Relaxed structures from a DFT study of the intrinsic stacking fault on (111) in a random zinc-blende ZnSe0.5Te0.5 alloy

They can include metastable forms and reference structures, such as a clean host or a free molecule. Learned potentials proposed many of the starting structures, and made any amorphous part.

The alloy (36 Se, 36 Te and 72 Zn atoms), relaxed in r2SCAN:
144
Lattice="12.5 -7.2169 0 0 14.4337 0 0 -2.4056 20.4396" pbc="T T T"
Zn 10.265 -5.957 0.311
Zn 8.446 -2.367 0.338
Zn 6.265 1.222 0.319
Zn 10.331 1.158 0.344
Zn 8.171 4.894 0.309
Zn 0.006 4.646 0.424
Zn 0.005 12.055 0.423
Zn 2.189 1.264 0.469
Zn 4.137 4.684 0.474
Zn 6.331 8.354 0.526
Zn 4.229 -2.251 0.552
Zn 2.095 8.405 0.578
Te 10.376 -5.957 2.927
Se 0.073 4.779 2.894
Te 8.223 4.86 2.93
Se 4.183 -2.385 3.018
Te 8.33 -2.446 2.982
Se 2.152 1.235 2.964
Te 6.166 1.192 2.953
Te 10.493 1.185 2.971
Se 4.118 4.816 2.972
Se 2.143 8.396 3.025
Se 6.192 8.39 3.011
Te 0.095 12.026 3.039
Zn 0.117 2.44 3.679
Zn 2.083 6.005 3.695
Zn 4.172 9.651 3.713
Zn 10.553 -1.306 3.785
Zn 8.316 2.386 3.802
Zn 10.403 6.021 3.788
Zn 8.188 -4.893 3.939
Zn 6.188 -1.253 3.925
Zn 2.217 -1.108 3.859
Zn 4.079 2.51 3.874
Zn 6.085 6.063 3.883
Zn 0.16 9.554 3.943
Se 2.165 -1.223 6.342
Te 0.048 2.378 6.293
Te 2.102 6.014 6.337
Te 4.187 9.668 6.35
Se 8.252 -4.829 6.42
Se 6.205 -1.226 6.406
Te 10.42 -1.202 6.401
Se 4.189 2.394 6.357
Te 8.265 2.411 6.405
Se 6.232 6.021 6.373
Te 10.385 6.033 6.393
Se 0.07 9.617 6.43
Zn 0.148 -0.078 7.137
Zn 4.163 0.006 7.137
Zn 10.34 -3.711 7.161
Zn 8.203 -0.06 7.243
Zn 2.195 3.545 7.22
Zn 10.508 3.535 7.156
Zn 4.262 7.195 7.208
Zn 6.303 -3.548 7.29
Zn 6.128 3.697 7.253
Zn 8.206 7.268 7.274
Zn 2.042 10.878 7.271
Zn 0.031 7.298 7.351
Se 8.296 0.003 9.716
Se 6.237 3.652 9.744
Se 6.238 -3.616 9.776
Te 10.368 -3.593 9.773
Te 0.019 -0.036 9.758
Te 4.187 -0.025 9.765
Se 12.498 0.035 9.824
Te 2.136 3.621 9.846
Te 10.4 3.581 9.761
Te 4.208 7.232 9.834
Se 8.246 7.243 9.76
Se 2.104 10.786 9.767
Zn 8.19 -2.319 10.529
Zn 10.368 1.085 10.543
Zn 6.348 1.295 10.518
Zn 8.23 4.885 10.543
Zn 10.302 -6.104 10.581
Zn 4.17 -2.532 10.615
Zn 2.018 8.458 10.646
Zn 0.098 11.939 10.624
Zn 0.009 4.914 10.679
Zn 6.333 8.506 10.71
Zn 2.077 1.187 10.808
Zn 4.291 4.773 10.791
Se 4.151 -2.463 13.108
Te 8.287 -2.411 13.144
Se 2.162 8.379 13.132
Te 10.415 -6.013 13.211
Te 6.161 1.247 13.152
Te 10.455 1.172 13.174
Se 0.105 4.813 13.169
Te 8.244 4.868 13.2
Se 6.208 8.429 13.211
Te 0.074 12.024 13.245
Se 2.079 1.222 13.276
Se 4.132 4.823 13.271
Zn 0.161 7.163 13.943
Zn 6.132 -3.655 13.995
Zn 10.534 -3.504 13.965
Zn 4.056 -0.114 13.97
Zn 4.18 7.201 13.992
Zn 2.22 10.706 13.97
Zn 8.277 0.02 14.068
Zn 2.106 3.594 14.062
Zn 10.39 3.638 14.131
Zn 0.087 0.062 14.169
Zn 6.12 3.666 14.176
Zn 8.224 7.317 14.169
Se 4.227 7.126 16.503
Te 6.234 -3.66 16.63
Te 10.456 -3.64 16.599
Te 4.107 0.019 16.625
Se 2.136 3.56 16.568
Se 6.229 3.665 16.648
Se 10.355 3.717 16.608
Te 0.085 7.213 16.56
Se 8.326 7.173 16.643
Te 2.096 10.804 16.592
Se 12.472 -7.181 16.651
Te 8.304 0.081 16.673
Zn 10.48 1.374 17.374
Zn 0.155 4.738 17.415
Zn 4.149 4.796 17.369
Zn 8.274 4.832 17.444
Zn 12.419 4.874 17.362
Zn 2.283 8.326 17.43
Zn 6.238 8.257 17.405
Zn 10.385 -6.118 17.474
Zn 1.971 1.242 17.534
Zn 6.177 1.359 17.541
Zn 4.156 -2.407 17.63
Zn 8.356 -2.394 17.563
Se 8.284 4.829 19.937
Se 10.423 -6.022 19.96
Se 8.302 -2.41 20.021
Te 0 -2.319 19.992
Se 2.087 1.172 20.038
Se 6.18 1.198 20.009
Te 10.356 1.248 19.979
Te 0.019 4.734 20.026
Te 4.185 4.749 20.024
Te 6.276 8.407 20.031
Se 4.192 -2.352 20.082
Te 2.171 8.432 20.051

The alloy (36 Se, 36 Te and 72 Zn atoms), relaxed in r2SCAN:
144
Lattice="12.5 -7.2169 0 0 14.4337 0 2.0833 1.2028 20.4396" pbc="T T T"
Zn 8.447 -2.365 0.332
Zn 6.261 1.219 0.309
Zn 8.179 4.898 0.312
Zn 10.261 8.474 0.318
Zn 12.506 -2.569 0.438
Zn 10.34 1.166 0.351
Zn 12.497 4.843 0.422
Zn 4.235 -2.251 0.541
Zn 2.188 1.267 0.474
Zn 4.134 4.676 0.473
Zn 6.337 8.352 0.523
Zn 2.094 8.406 0.578
Se 12.573 -2.439 2.904
Te 6.161 1.189 2.946
Te 8.224 4.858 2.931
Te 10.372 8.474 2.932
Te 8.328 -2.446 2.978
Se 2.149 1.234 2.967
Te 10.495 1.185 2.975
Se 4.117 4.81 2.972
Te 12.59 4.808 3.038
Se 2.144 8.395 3.025
Se 6.193 8.389 3.008
Se 4.183 12.048 3.01
Zn 12.613 -4.779 3.682
Zn 2.086 6.005 3.696
Zn 4.175 9.652 3.709
Zn 10.551 -1.307 3.785
Zn 8.312 2.381 3.798
Zn 10.402 6.02 3.796
Zn 6.185 -1.255 3.923
Zn 12.662 2.337 3.946
Zn 4.077 2.507 3.877
Zn 6.084 6.061 3.88
Zn 8.186 9.543 3.94
Zn 2.215 13.323 3.856
Te 12.544 -4.833 6.296
Te 2.11 6.017 6.337
Te 4.195 9.675 6.348
Se 2.16 13.211 6.341
Se 6.202 -1.226 6.404
Te 10.424 -1.199 6.4
Se 4.184 2.394 6.359
Te 8.264 2.407 6.402
Se 12.575 2.4 6.431
Se 6.236 6.026 6.37
Te 10.385 6.036 6.399
Se 8.254 9.615 6.421
Zn 4.159 0.004 7.137
Zn 10.508 3.533 7.148
Zn 12.646 7.145 7.141
Zn 10.339 -3.703 7.169
Zn 8.203 -0.068 7.24
Zn 2.191 3.549 7.222
Zn 6.126 3.699 7.242
Zn 4.267 7.203 7.206
Zn 8.207 7.28 7.273
Zn 2.048 10.878 7.272
Zn 6.308 10.891 7.302
Zn 12.538 0.079 7.35
Se 8.297 -0.021 9.712
Se 6.231 3.654 9.728
Te 10.365 -3.586 9.784
Te 4.181 -0.032 9.765
Se 12.503 0.024 9.823
Te 2.121 3.626 9.848
Te 10.401 3.575 9.751
Te 4.208 7.244 9.832
Te 12.514 7.193 9.763
Se 8.246 7.262 9.758
Se 2.115 10.779 9.767
Se 6.249 10.819 9.792
Zn 10.367 1.069 10.514
Zn 6.354 1.289 10.485
Zn 8.228 4.898 10.502
Zn 8.196 -2.331 10.584
Zn 12.607 4.725 10.594
Zn 10.301 8.347 10.598
Zn 4.182 11.894 10.63
Zn 12.496 -2.307 10.712
Zn 2.012 8.451 10.658
Zn 6.329 8.511 10.729
Zn 2.078 1.194 10.814
Zn 4.279 4.784 10.764
Te 6.187 1.239 13.11
Te 10.456 1.151 13.139
Te 8.237 4.89 13.148
Se 2.144 8.36 13.149
Se 4.177 11.949 13.124
Te 8.3 -2.424 13.216
Se 12.572 -2.411 13.211
Se 4.102 4.842 13.24
Te 12.588 4.814 13.207
Se 6.195 8.428 13.236
Te 10.409 8.441 13.235
Se 2.093 1.241 13.281
Zn 4.084 -0.114 13.923
Zn 2.215 10.695 13.948
Zn 12.636 -0.06 13.979
Zn 10.383 3.627 14.005
Zn 4.169 7.198 14.027
Zn 10.537 -3.519 14.116
Zn 8.29 0.038 14.087
Zn 2.094 3.626 14.079
Zn 6.098 3.677 14.063
Zn 12.591 7.282 14.135
Zn 6.148 10.758 14.076
Zn 8.219 7.317 14.17
Se 4.219 7.166 16.546
Se 10.453 -3.651 16.61
Te 12.545 -0.06 16.606
Te 4.142 -0.029 16.561
Se 2.048 3.635 16.589
Te 10.384 3.687 16.632
Se 8.316 7.288 16.645
Se 12.463 7.324 16.608
Se 6.291 10.724 16.558
Te 2.165 10.797 16.564
Te 8.33 -0.039 16.695
Te 6.186 3.662 16.685
Zn 8.348 -2.584 17.382
Zn 2.004 1.279 17.374
Zn 12.56 4.971 17.355
Zn 2.241 8.327 17.418
Zn 6.224 8.386 17.388
Zn 10.377 8.447 17.425
Zn 4.342 11.939 17.444
Zn 12.489 -2.528 17.492
Zn 4.022 4.859 17.528
Zn 8.282 4.984 17.55
Zn 6.208 1.202 17.608
Zn 10.462 1.228 17.573
Se 10.372 8.438 19.925
Te 8.367 -2.426 20.018
Se 12.513 -2.417 19.97
Se 10.397 1.206 20.028
Te 2.084 1.299 19.997
Se 4.158 4.783 20.037
Se 8.273 4.809 20.015
Te 12.439 4.857 19.965
Te 2.104 8.339 20.028
Te 6.268 8.351 20.036
Se 6.265 1.256 20.069
Te 4.248 12.047 20.059

The alloy (36 Se, 36 Te and 72 Zn atoms), relaxed in r2SCAN:
144
Lattice="12.5 -7.2169 0 0 14.4337 0 -2.0833 1.2028 20.4391" pbc="T T T"
Zn 8.451 -2.364 0.339
Zn 6.258 1.231 0.322
Zn 10.331 1.159 0.339
Zn 8.162 4.897 0.325
Zn 10.255 8.47 0.323
Zn 0.004 4.642 0.421
Zn 0.002 12.054 0.413
Zn 4.229 -2.247 0.537
Zn 2.19 1.257 0.467
Zn 4.139 4.678 0.483
Zn 6.334 8.356 0.537
Zn 2.101 8.408 0.562
Te 10.372 -5.962 2.936
Se 0.075 4.777 2.891
Te 8.219 4.856 2.942
Se 4.183 -2.384 3.006
Te 8.336 -2.445 2.983
Se 2.152 1.23 2.963
Te 6.162 1.192 2.955
Te 10.496 1.184 2.968
Se 4.119 4.81 2.979
Se 2.148 8.397 3.013
Se 6.195 8.39 3.018
Te 0.094 12.023 3.031
Zn 0.116 2.437 3.676
Zn 2.085 6.008 3.687
Zn 4.175 9.655 3.705
Zn 10.559 -1.305 3.785
Zn 8.317 2.379 3.803
Zn 10.403 6.015 3.792
Zn 6.189 -1.257 3.918
Zn 2.216 -1.113 3.857
Zn 4.074 2.505 3.883
Zn 6.082 6.063 3.893
Zn 8.188 9.545 3.947
Zn 0.165 9.553 3.939
Se 2.156 -1.225 6.342
Te 0.041 2.382 6.289
Te 2.105 6.022 6.329
Te 4.195 9.676 6.342
Se 6.207 -1.227 6.4
Te 10.427 -1.193 6.401
Se 4.178 2.39 6.364
Te 8.262 2.405 6.405
Se 6.226 6.028 6.382
Te 10.378 6.03 6.396
Se 0.074 9.621 6.427
Se 8.251 9.617 6.427
Zn 0.138 -0.074 7.136
Zn 4.162 -0.006 7.131
Zn 10.34 -3.699 7.163
Zn 8.205 -0.068 7.248
Zn 10.506 3.529 7.156
Zn 2.184 3.555 7.215
Zn 6.124 3.696 7.242
Zn 4.255 7.21 7.212
Zn 6.302 -3.54 7.307
Zn 8.204 7.28 7.273
Zn 2.052 10.874 7.272
Zn 0.042 7.303 7.352
Se 8.304 -0.02 9.722
Se 6.239 3.65 9.726
Te 10.368 -3.576 9.777
Te 4.197 -0.055 9.757
Te 2.116 3.639 9.838
Te 10.405 3.564 9.759
Se 0.015 7.25 9.827
Te 4.197 7.259 9.841
Se 8.243 7.264 9.757
Se 2.131 10.764 9.771
Se 6.237 10.824 9.799
Te 0.006 14.399 9.755
Zn 10.381 1.057 10.538
Zn 6.354 1.285 10.489
Zn 8.235 4.9 10.502
Zn 8.191 -2.335 10.579
Zn 10.297 8.359 10.588
Zn 0.126 11.922 10.577
Zn 2.095 1.188 10.744
Zn 4.287 4.792 10.739
Zn -0.01 4.929 10.716
Zn 2.005 8.454 10.714
Zn 6.326 8.517 10.726
Zn 4.172 11.885 10.678
Te 6.177 1.232 13.114
Te 8.25 4.897 13.145
Te 10.412 -5.972 13.221
Te 8.284 -2.436 13.208
Te 10.477 1.127 13.168
Se 2.123 1.239 13.199
Se 0.058 4.833 13.215
Se 4.111 4.863 13.208
Se 2.123 8.367 13.222
Se 6.185 8.445 13.231
Se 4.155 11.938 13.189
Te 0.125 12.003 13.183
Zn 4.069 -0.108 13.955
Zn 0.126 0.062 13.998
Zn 2.094 3.616 13.964
Zn 10.41 3.627 13.965
Zn 6.093 3.681 14.033
Zn 4.171 7.21 14.035
Zn 10.526 -3.496 14.125
Zn 8.283 0.024 14.067
Zn 0.139 7.144 14.115
Zn 8.209 7.342 14.146
Zn 2.206 10.689 14.086
Zn 6.148 10.762 14.12
Se 10.399 -3.555 16.622
Te 4.152 -0.076 16.604
Te -0.004 0.009 16.612
Te 10.464 3.615 16.582
Te 2.042 3.652 16.618
Te 6.208 3.684 16.646
Se 0.077 7.163 16.603
Se 4.173 7.259 16.557
Se 8.258 7.34 16.616
Se 2.165 10.704 16.565
Se 6.247 10.748 16.611
Te 8.347 -0.047 16.669
Zn 10.32 -5.922 17.367
Zn 10.572 1.129 17.408
Zn 8.364 4.994 17.381
Zn 2.113 8.365 17.38
Zn 6.175 8.428 17.448
Zn 0.189 11.94 17.401
Zn 4.184 11.851 17.412
Zn 8.297 -2.541 17.475
Zn -0.105 4.846 17.544
Zn 4.108 4.985 17.535
Zn 2.085 1.212 17.605
Zn 6.242 1.217 17.573
Se 6.192 8.434 19.939
Te 10.408 -5.921 19.995
Te 4.201 -2.419 20.035
Se 8.337 -2.426 19.962
Te 10.438 1.124 20.023
Se 6.209 1.205 20.028
Se 0.005 4.775 20.043
Se 4.098 4.813 20.005
Te 8.259 4.861 19.984
Te 2.116 8.347 20.031
Te 0.086 12.044 20.032
Se 2.113 1.261 20.065

The alloy (36 Se, 36 Te and 72 Zn atoms), relaxed in r2SCAN:
144
Lattice="12.5 -7.2169 0 0 14.4337 0 2.0833 1.2028 20.4407" pbc="T T T"
Zn 8.474 -2.372 0.342
Zn 6.254 1.22 0.297
Zn 8.153 4.913 0.308
Zn 10.272 8.495 0.324
Zn 10.335 1.144 0.353
Zn 0.055 4.66 0.436
Zn 12.453 4.819 0.433
Zn 4.201 -2.263 0.525
Zn 2.2 1.267 0.472
Zn 4.162 4.695 0.49
Zn 6.343 8.368 0.534
Zn 2.082 8.396 0.58
Se 12.59 -2.433 2.901
Te 6.16 1.192 2.934
Te 8.217 4.865 2.929
Te 10.374 8.485 2.94
Te 8.338 -2.447 2.987
Se 2.157 1.238 2.967
Te 10.498 1.177 2.975
Se 4.131 4.819 2.984
Te 12.576 4.804 3.047
Se 2.141 8.395 3.024
Se 6.198 8.397 3.019
Se 4.168 12.048 2.997
Zn 12.621 -4.774 3.681
Zn 2.095 6.009 3.702
Zn 4.171 9.656 3.704
Zn 10.562 -1.311 3.791
Zn 8.312 2.384 3.786
Zn 10.393 6.028 3.797
Zn 6.18 -1.256 3.901
Zn 4.083 2.511 3.88
Zn 6.09 6.071 3.898
Zn 2.207 13.324 3.852
Zn 12.66 2.334 3.951
Zn 8.19 9.547 3.957
Te 12.551 -4.834 6.296
Te 2.111 6.021 6.34
Te 4.186 9.678 6.342
Se 2.155 13.209 6.338
Se 6.199 -1.228 6.387
Te 10.428 -1.203 6.406
Se 4.189 2.395 6.361
Te 8.258 2.404 6.391
Se 12.568 2.398 6.435
Se 6.235 6.031 6.386
Te 10.379 6.036 6.402
Se 8.256 9.613 6.437
Zn 4.159 0.001 7.127
Zn 10.498 3.531 7.144
Zn 12.643 7.144 7.141
Zn 10.349 -3.707 7.176
Zn 8.199 -0.071 7.229
Zn 2.196 3.554 7.222
Zn 6.131 3.701 7.249
Zn 4.263 7.212 7.212
Zn 8.208 7.278 7.291
Zn 2.042 10.877 7.275
Zn 6.301 10.892 7.294
Zn 12.54 0.079 7.358
Se 8.295 -0.03 9.702
Te 10.391 3.562 9.747
Se 6.244 3.658 9.738
Te 10.388 -3.591 9.791
Te 4.188 -0.032 9.755
Se 12.512 0.026 9.832
Te 2.143 3.644 9.846
Te 12.522 7.19 9.763
Te 4.205 7.264 9.836
Se 8.252 7.256 9.778
Se 2.105 10.78 9.773
Se 6.235 10.819 9.782
Zn 8.196 -2.351 10.547
Zn 10.365 1.054 10.507
Zn 6.356 1.287 10.479
Zn 8.242 4.891 10.53
Zn 12.586 4.716 10.584
Zn 10.311 8.34 10.601
Zn 4.167 11.901 10.625
Zn 12.519 -2.3 10.717
Zn 2.008 8.461 10.682
Zn 6.333 8.515 10.725
Zn 2.093 1.21 10.781
Zn 4.301 4.81 10.759
Te 10.445 1.129 13.124
Te 6.192 1.226 13.097
Se 4.136 11.954 13.113
Te 8.298 -2.451 13.163
Se 12.605 -2.402 13.212
Se 2.1 1.26 13.234
Te 12.55 4.799 13.188
Se 4.151 4.882 13.228
Te 8.258 4.862 13.18
Se 2.15 8.376 13.174
Se 6.193 8.429 13.221
Te 10.427 8.439 13.232
Zn 6.112 -1.254 13.949
Zn 2.21 13.303 13.928
Zn 10.532 -1.323 14.015
Zn 12.632 2.303 13.969
Zn 4.094 2.53 13.97
Zn 2.111 6.029 14.048
Zn 4.152 9.619 14.004
Zn 12.594 -4.74 14.09
Zn 8.33 2.382 14.059
Zn 6.125 6.092 14.119
Zn 8.207 9.54 14.119
Zn 10.41 6.004 14.17
Se 4.206 9.556 16.506
Te 2.071 13.245 16.545
Se 12.466 -4.784 16.597
Te 6.221 -1.256 16.578
Te 10.476 -1.299 16.633
Te 12.539 2.366 16.584
Te 4.149 2.499 16.604
Se 2.152 5.993 16.569
Se 6.216 6.089 16.614
Se 10.329 6.093 16.644
Se 8.307 9.535 16.593
Te 8.329 2.457 16.683
Zn 8.322 -2.586 17.418
Zn 1.984 1.282 17.42
Zn 12.36 4.878 17.351
Zn 2.226 8.341 17.358
Zn 6.242 8.43 17.388
Zn 10.397 8.465 17.422
Zn 4.128 11.853 17.427
Zn 12.672 -2.456 17.487
Zn 4.204 4.953 17.529
Zn 8.265 4.972 17.496
Zn 6.202 1.182 17.586
Zn 10.436 1.157 17.571
Se 10.379 8.461 19.928
Te 8.368 -2.405 20.047
Se 12.567 -2.397 19.974
Se 10.388 1.19 20.032
Te 2.081 1.285 20.04
Se 4.215 4.791 20.041
Se 8.265 4.812 19.982
Te 12.388 4.835 19.97
Te 2.105 8.339 19.989
Te 6.279 8.371 20.043
Te 4.195 12.026 20.05
Se 6.263 1.245 20.055

The alloy (36 Se, 36 Te and 72 Zn atoms), relaxed in r2SCAN:
144
Lattice="12.5 -7.2169 0 0 14.4337 0 -2.0833 1.2028 20.4393" pbc="T T T"
Zn 6.249 1.223 0.291
Zn 8.162 4.911 0.317
Zn 10.28 8.47 0.31
Zn 8.445 -2.368 0.353
Zn 10.305 1.171 0.365
Zn 0.051 4.629 0.405
Zn -0.045 12.071 0.441
Zn 4.19 -2.244 0.517
Zn 2.207 1.248 0.496
Zn 4.185 4.67 0.504
Zn 2.092 8.416 0.534
Zn 6.345 8.359 0.568
Te 10.381 -5.961 2.93
Te 6.154 1.19 2.93
Se 0.092 4.774 2.882
Te 8.216 4.861 2.937
Se 4.165 -2.382 2.993
Te 8.333 -2.443 2.994
Se 2.152 1.228 2.98
Te 10.483 1.188 2.984
Se 4.133 4.811 2.992
Se 2.144 8.403 2.993
Se 6.2 8.395 3.041
Te 0.071 12.029 3.049
Zn 0.118 2.44 3.683
Zn 2.093 6.014 3.681
Zn 4.167 9.659 3.702
Zn 10.568 -1.31 3.777
Zn 8.297 2.383 3.801
Zn 10.388 6.025 3.81
Zn 6.175 -1.255 3.906
Zn 2.206 -1.116 3.862
Zn 4.081 2.504 3.886
Zn 6.091 6.066 3.908
Zn 0.163 9.552 3.935
Zn 8.2 9.545 3.954
Se 2.154 -1.226 6.345
Te 0.051 2.385 6.296
Te 2.114 6.023 6.323
Te 4.188 9.676 6.339
Se 6.2 -1.228 6.39
Te 10.431 -1.201 6.397
Se 4.19 2.392 6.366
Te 8.256 2.404 6.403
Se 6.238 6.028 6.394
Te 10.379 6.034 6.412
Se 0.073 9.616 6.425
Se 8.26 9.615 6.435
Zn 0.142 -0.07 7.146
Zn 4.158 -0.002 7.13
Zn 10.503 3.526 7.146
Zn 10.35 -3.703 7.175
Zn 8.203 -0.074 7.232
Zn 2.197 3.558 7.215
Zn 4.263 7.21 7.211
Zn 6.302 -3.543 7.292
Zn 6.128 3.699 7.26
Zn 0.045 7.297 7.347
Zn 8.209 7.282 7.295
Zn 2.045 10.874 7.274
Se 8.293 -0.029 9.707
Te 10.392 3.559 9.75
Se 6.238 3.655 9.746
Te 10.384 -3.583 9.789
Te 4.181 -0.038 9.755
Te 2.141 3.645 9.84
Se 0.017 7.243 9.821
Te 4.206 7.26 9.837
Se 8.251 7.263 9.781
Se 2.11 10.778 9.771
Se 6.229 10.822 9.782
Te 0.013 14.412 9.767
Zn 8.191 -2.351 10.549
Zn 10.372 1.049 10.507
Zn 6.346 1.28 10.48
Zn 8.239 4.895 10.522
Zn 10.306 8.353 10.613
Zn 0.092 11.933 10.571
Zn 4.165 11.9 10.641
Zn 0.019 4.92 10.709
Zn 2.011 8.459 10.678
Zn 6.33 8.521 10.726
Zn 2.091 1.209 10.774
Zn 4.295 4.807 10.77
Te 10.463 1.113 13.122
Te 6.175 1.214 13.099
Se 4.138 11.956 13.135
Te 10.424 -5.976 13.246
Te 8.296 -2.454 13.166
Se 2.106 1.256 13.227
Se 0.109 4.811 13.203
Se 4.143 4.877 13.241
Te 8.253 4.872 13.164
Se 2.158 8.374 13.17
Se 6.192 8.445 13.223
Te 0.075 12.015 13.172
Zn 6.122 -1.262 13.979
Zn 10.534 -1.347 14.015
Zn 2.214 -1.12 13.951
Zn 8.328 2.375 13.993
Zn 4.084 2.523 13.995
Zn 0.146 9.525 13.961
Zn 4.149 9.619 14.024
Zn 0.117 2.476 14.09
Zn 2.1 6.035 14.053
Zn 10.434 5.997 14.118
Zn 6.114 6.112 14.105
Zn 8.196 9.55 14.156
Se 4.187 9.554 16.53
Te 6.227 -1.277 16.613
Te 10.486 -1.338 16.636
Te 2.067 -1.167 16.576
Se 0.012 2.431 16.595
Te 4.125 2.486 16.635
Te 8.325 2.45 16.602
Se 2.117 6.009 16.575
Se 6.195 6.121 16.593
Se 10.375 6.083 16.581
Se 8.295 9.547 16.635
Te 0.062 9.6 16.573
Zn 10.434 -5.977 17.328
Zn 8.285 4.989 17.333
Zn 10.442 1.152 17.443
Zn 2.21 8.341 17.414
Zn 6.218 8.447 17.441
Zn 4.105 11.851 17.443
Zn -0.127 12.091 17.394
Zn 8.339 -2.57 17.515
Zn 0.177 4.738 17.54
Zn 4.172 4.97 17.482
Zn 6.222 1.188 17.557
Zn 1.977 1.271 17.55
Se 6.201 8.455 19.941
Te 10.438 -5.92 19.972
Se 8.354 -2.412 19.993
Se 6.208 1.194 20.021
Se 2.092 1.26 20.029
Se 0.081 4.753 20.048
Se 4.122 4.809 19.971
Te 8.237 4.862 19.955
Te 0.017 12.069 20.028
Te 10.406 1.125 20.053
Te 2.137 8.344 20.061
Te 4.181 12.015 20.064

The alloy (36 Se, 36 Te and 72 Zn atoms), relaxed in r2SCAN:
144
Lattice="12.5 -7.2169 0 0 14.4337 0 0 -2.4056 20.4395" pbc="T T T"
Zn 10.267 -5.912 0.312
Zn 8.457 -2.363 0.349
Zn 6.254 1.167 0.3
Zn 8.158 4.907 0.307
Zn 10.334 1.116 0.354
Zn 0.024 4.665 0.431
Zn 12.485 4.816 0.423
Zn 2.194 1.235 0.472
Zn 4.151 4.689 0.477
Zn 6.334 8.407 0.548
Zn 4.212 -2.262 0.553
Zn 2.101 8.421 0.573
Te 10.377 -5.942 2.931
Te 6.16 1.175 2.936
Se 0.08 4.783 2.899
Te 8.218 4.863 2.93
Se 4.172 -2.39 3.015
Te 8.334 -2.448 2.989
Se 2.158 1.227 2.967
Te 10.493 1.164 2.977
Se 4.127 4.82 2.976
Se 2.14 8.402 3.019
Se 6.197 8.409 3.028
Te 0.086 12.018 3.039
Zn 0.125 2.441 3.679
Zn 2.09 6.011 3.691
Zn 4.167 9.654 3.717
Zn 10.557 -1.318 3.802
Zn 8.31 2.378 3.782
Zn 10.4 6.029 3.782
Zn 6.183 -1.262 3.92
Zn 2.208 -1.114 3.862
Zn 4.084 2.508 3.87
Zn 6.088 6.073 3.89
Zn 0.156 9.549 3.946
Zn 8.195 -4.886 3.962
Se 2.154 -1.222 6.344
Te 0.052 2.387 6.294
Te 2.112 6.023 6.332
Se 8.257 -4.817 6.44
Se 6.201 -1.228 6.4
Te 10.427 -1.203 6.415
Se 4.191 2.395 6.354
Te 8.261 2.404 6.389
Se 6.236 6.031 6.381
Te 10.38 6.039 6.39
Se 0.071 9.616 6.432
Te 4.185 9.677 6.352
Zn 0.139 -0.069 7.14
Zn 4.159 0.004 7.127
Zn 10.502 3.534 7.139
Zn 10.35 -3.708 7.183
Zn 8.201 -0.067 7.237
Zn 2.199 3.555 7.215
Zn 6.133 3.699 7.247
Zn 4.265 7.208 7.213
Zn 6.299 -3.543 7.299
Zn 8.209 7.279 7.286
Zn 2.04 10.88 7.278
Zn 0.043 7.297 7.356
Se 8.294 -0.029 9.71
Se 6.247 3.649 9.737
Te 10.399 3.562 9.742
Se 6.225 -3.616 9.786
Te 10.38 -3.592 9.797
Te 0.011 -0.025 9.761
Te 4.184 -0.036 9.754
Te 2.143 3.638 9.839
Se 0.015 7.24 9.83
Te 4.207 7.256 9.837
Se 8.248 7.258 9.774
Se 2.104 10.786 9.776
Zn 8.185 -2.352 10.547
Zn 10.37 1.055 10.507
Zn 6.35 1.278 10.488
Zn 8.246 4.891 10.514
Zn 10.303 -6.094 10.611
Zn 4.163 -2.529 10.64
Zn 0.088 11.939 10.591
Zn 0.019 4.911 10.711
Zn 2.012 8.464 10.669
Zn 6.329 8.518 10.731
Zn 2.088 1.203 10.772
Zn 4.303 4.799 10.756
Se 4.135 -2.47 13.135
Te 10.448 1.134 13.123
Te 6.178 1.21 13.109
Te 10.422 -5.991 13.244
Te 8.279 -2.452 13.162
Se 2.099 1.244 13.225
Se 0.105 4.802 13.203
Se 4.154 4.87 13.222
Te 8.269 4.873 13.157
Se 2.158 8.392 13.157
Se 6.194 8.448 13.23
Te 0.062 12.033 13.198
Zn 6.11 -1.264 14.003
Zn 10.518 -1.335 13.978
Zn 2.218 -1.126 13.977
Zn 8.313 2.394 14.023
Zn 4.076 2.515 13.978
Zn 2.11 6.045 13.999
Zn 0.141 9.533 13.954
Zn 4.149 9.635 14.026
Zn 0.109 2.453 14.092
Zn 6.132 6.102 14.08
Zn 8.213 -4.882 14.15
Zn 10.416 6.004 14.18
Se 2.149 6.028 16.504
Se 4.196 9.587 16.534
Se 8.327 -4.887 16.629
Te 6.215 -1.281 16.645
Te 10.465 -1.326 16.589
Te 2.084 -1.18 16.609
Se 0.01 2.386 16.599
Te 4.108 2.479 16.614
Te 8.293 2.478 16.639
Se 6.232 6.106 16.565
Te 0.054 9.603 16.564
Se 10.348 6.087 16.656
Zn 10.432 -5.974 17.429
Zn 10.421 1.158 17.412
Zn 0.195 4.744 17.364
Zn 12.374 4.876 17.399
Zn 4.201 4.977 17.406
Zn 2.22 8.348 17.371
Zn 6.233 8.436 17.363
Zn 8.342 -2.578 17.508
Zn 8.266 4.99 17.479
Zn 4.111 -2.573 17.556
Zn 6.187 1.192 17.573
Zn 1.994 1.261 17.588
Se 10.446 -5.978 19.934
Te 12.483 -9.542 20.025
Se 4.174 -2.395 20.033
Se 8.308 -2.436 19.985
Se 6.184 1.158 20.037
Te 10.326 1.208 20.015
Te 0.043 4.74 19.993
Se 8.276 4.872 19.966
Te 2.154 8.437 20.013
Te 6.277 8.451 20.007
Se 2.101 1.16 20.079
Te 4.21 4.776 20.055
